Relaxed surfaces of SnSe2 (P-3m1)

Miller indices refer to the conventional cell with roughly a = 3.8 Å, c = 6.2 Å. A slab's termination, or an adsorbate's site, needn't be the most stable one. Unless it was free, the lattice is the bulk crystal's, which may come from another functional.

A (0001) slab (6 Se and 3 Sn atoms), relaxed in r2SCAN+rVV10:
9
Lattice="3.8351 0 0 -1.9175 3.3213 0 0 0 29.5739" pbc="T T F"
Se 1.918 1.107 7.009
Sn 0 0 8.58
Se 0 2.214 10.154
Se 1.918 1.107 13.214
Sn 0 0 14.787
Se 0 2.214 16.36
Se 1.918 1.107 19.42
Sn 0 0 20.994
Se 0 2.214 22.565

A (0001) slab (8 Se and 4 Sn atoms), relaxed in r2SCAN+rVV10 with the first 4 atoms held:
12
Lattice="3.8351 0 0 -1.9175 3.3213 0 0 0 35.6239" pbc="T T F"
Sn 0 0 14.787
Se 0 2.214 16.384
Se 1.918 1.107 19.24
Sn 0 0 20.837
Se 1.918 1.107 6.998
Sn 0 0 8.569
Se 0 2.214 10.141
Se 1.918 1.107 13.217
Se 0 2.214 22.407
Se 1.918 1.107 25.483
Sn 0 0 27.055
Se 0 2.214 28.626
